Relaxed crystal structures

CuVF7 (Imma), relaxed in r2SCAN+U:
{"group": "Imma", "cell": {"a": 6.976, "b": 10.888, "c": 6.697}, "sites": [["Cu", "4c", 0.25, 0.25, 0.25], ["V", "4a", 0, 0, 0], ["F", "4e", 0, 0.25, 0.3409], ["F", "8h", 0, 0.9665, 0.2543], ["F", "16j", 0.1828, 0.1154, 0.0407]]}
